Relaxed structures: Fm-3m Au(111) on Pm-3m K3AuO(110)

10 cells of Au(111) on 2 of K3AuO(110), with [1-21] along [001]; the film is strained by +3.0% and +0.9% in the plane and −2.6% along its normal. The learned potential PET-MAD placed the film on the substrate, for up to three pairs of terminations. DFT then relaxed up to 6 Å on each side of the interface, with the rest of the substrate held and the rest of the film rigid, and the same atoms of each slab alone.

The interface (Au62K36O12), relaxed in r2SCAN+rVV10:
110
Lattice="5.1855 0 0 0 14.6668 0 0 0 46.08" pbc="T T F"
K 2.588 2.063 6.514
K 2.588 9.396 6.514
O 2.59 0.08 7.908
K 0.002 6.961 7.878
O 2.59 7.414 7.908
K 0.002 14.295 7.878
Au 5.181 3.418 8.152
Au 5.181 10.751 8.152
K 2.59 5.343 9.569
K 2.59 12.677 9.569
K 2.592 1.646 9.958
K 2.592 8.979 9.958
Au 0 0 11.584
K 0 3.667 11.584
O 2.593 3.667 11.584
Au 0 7.333 11.584
K 0 11 11.584
O 2.593 11 11.584
K 2.593 1.833 13.417
K 2.593 5.5 13.417
K 2.593 9.167 13.417
K 2.593 12.833 13.417
K 0 0 15.251
O 2.593 0 15.251
Au 0 3.667 15.251
K 0 7.333 15.251
O 2.593 7.333 15.251
Au 0 11 15.251
K 2.593 1.833 17.084
K 2.593 5.5 17.084
K 2.593 9.167 17.084
K 2.593 12.833 17.084
Au 0 0 18.917
K 0 3.667 18.917
O 2.593 3.667 18.917
Au 0 7.333 18.917
K 0 11 18.917
O 2.593 11 18.917
K 2.593 1.833 20.751
K 2.593 5.5 20.751
K 2.593 9.167 20.751
K 2.593 12.833 20.751
Au 0.004 3.641 22.405
Au 5.184 10.971 22.402
O 2.59 0.004 22.565
K 5.183 0.059 22.621
O 2.603 7.334 22.566
K 0.01 7.384 22.62
K 2.605 5.294 24.234
K 2.588 12.626 24.22
K 2.582 1.698 24.667
K 2.616 9.033 24.661
Au 0.026 7.172 25.92
Au 5.174 14.498 25.916
O 2.593 3.744 26.226
O 2.61 11.081 26.211
K 5.181 3.214 26.978
K 0.023 10.558 26.965
K 2.632 5.9 27.501
K 2.577 13.231 27.496
Au 1.386 0.381 30.248
Au 3.961 1.818 30.226
Au 1.414 3.316 30.229
Au 3.906 7.721 30.248
Au 1.322 9.149 30.228
Au 3.87 10.644 30.234
Au 3.995 4.717 30.288
Au 1.259 6.252 30.329
Au 1.29 12.053 30.29
Au 4.023 13.587 30.319
Au 3.08 0.375 32.596
Au 0.48 1.834 32.58
Au 3.076 3.287 32.598
Au 0.494 4.743 32.618
Au 3.071 6.228 32.583
Au 0.449 7.716 32.612
Au 3.035 9.165 32.588
Au 0.44 10.617 32.597
Au 3.064 12.095 32.592
Au 0.515 13.571 32.618
Au 4.789 0.363 34.886
Au 2.196 1.829 34.886
Au 4.789 3.296 34.886
Au 2.196 4.763 34.886
Au 4.789 6.229 34.886
Au 2.196 7.696 34.886
Au 4.789 9.163 34.886
Au 2.196 10.629 34.886
Au 4.789 12.096 34.886
Au 2.196 13.563 34.886
Au 1.326 0.359 37.188
Au 3.918 1.825 37.188
Au 1.326 3.292 37.188
Au 3.918 4.759 37.188
Au 1.326 6.225 37.188
Au 3.918 7.692 37.188
Au 1.326 9.159 37.188
Au 3.918 10.625 37.188
Au 1.326 12.092 37.188
Au 3.918 13.559 37.188
Au 3.048 0.359 39.542
Au 0.456 1.826 39.542
Au 3.048 3.293 39.542
Au 0.456 4.759 39.542
Au 3.048 6.226 39.542
Au 0.456 7.693 39.542
Au 3.048 9.159 39.542
Au 0.456 10.626 39.542
Au 3.048 12.093 39.542
Au 0.456 13.559 39.542

The strained slab of Fm-3m Au(111) alone (Au50), relaxed in r2SCAN+rVV10:
50
Lattice="5.1855 0 0 0 14.6668 0 0 0 22.4" pbc="T T F"
Au 1.345 0.363 6.594
Au 3.937 1.83 6.594
Au 1.345 3.297 6.594
Au 3.936 4.763 6.594
Au 1.341 6.23 6.593
Au 3.932 7.697 6.595
Au 1.339 9.163 6.595
Au 3.93 10.63 6.595
Au 1.341 12.096 6.594
Au 3.936 13.564 6.594
Au 3.061 0.361 8.914
Au 0.468 1.828 8.913
Au 3.061 3.294 8.913
Au 0.468 4.761 8.913
Au 3.059 6.227 8.913
Au 0.465 7.694 8.913
Au 3.057 9.161 8.914
Au 0.465 10.627 8.913
Au 3.059 12.095 8.913
Au 0.468 13.561 8.913
Au 4.776 0.359 11.202
Au 2.183 1.826 11.202
Au 4.776 3.292 11.202
Au 2.183 4.759 11.202
Au 4.776 6.226 11.202
Au 2.183 7.693 11.202
Au 4.776 9.159 11.202
Au 2.183 10.626 11.202
Au 4.776 12.093 11.202
Au 2.183 13.559 11.202
Au 1.313 0.355 13.504
Au 3.905 1.822 13.504
Au 1.313 3.289 13.504
Au 3.905 4.755 13.504
Au 1.313 6.222 13.504
Au 3.905 7.689 13.504
Au 1.313 9.155 13.504
Au 3.905 10.622 13.504
Au 1.313 12.089 13.504
Au 3.905 13.555 13.504
Au 3.035 0.356 15.859
Au 0.443 1.822 15.859
Au 3.035 3.289 15.859
Au 0.443 4.756 15.859
Au 3.035 6.223 15.859
Au 0.443 7.689 15.859
Au 3.035 9.156 15.859
Au 0.443 10.623 15.859
Au 3.035 12.089 15.859
Au 0.443 13.556 15.859
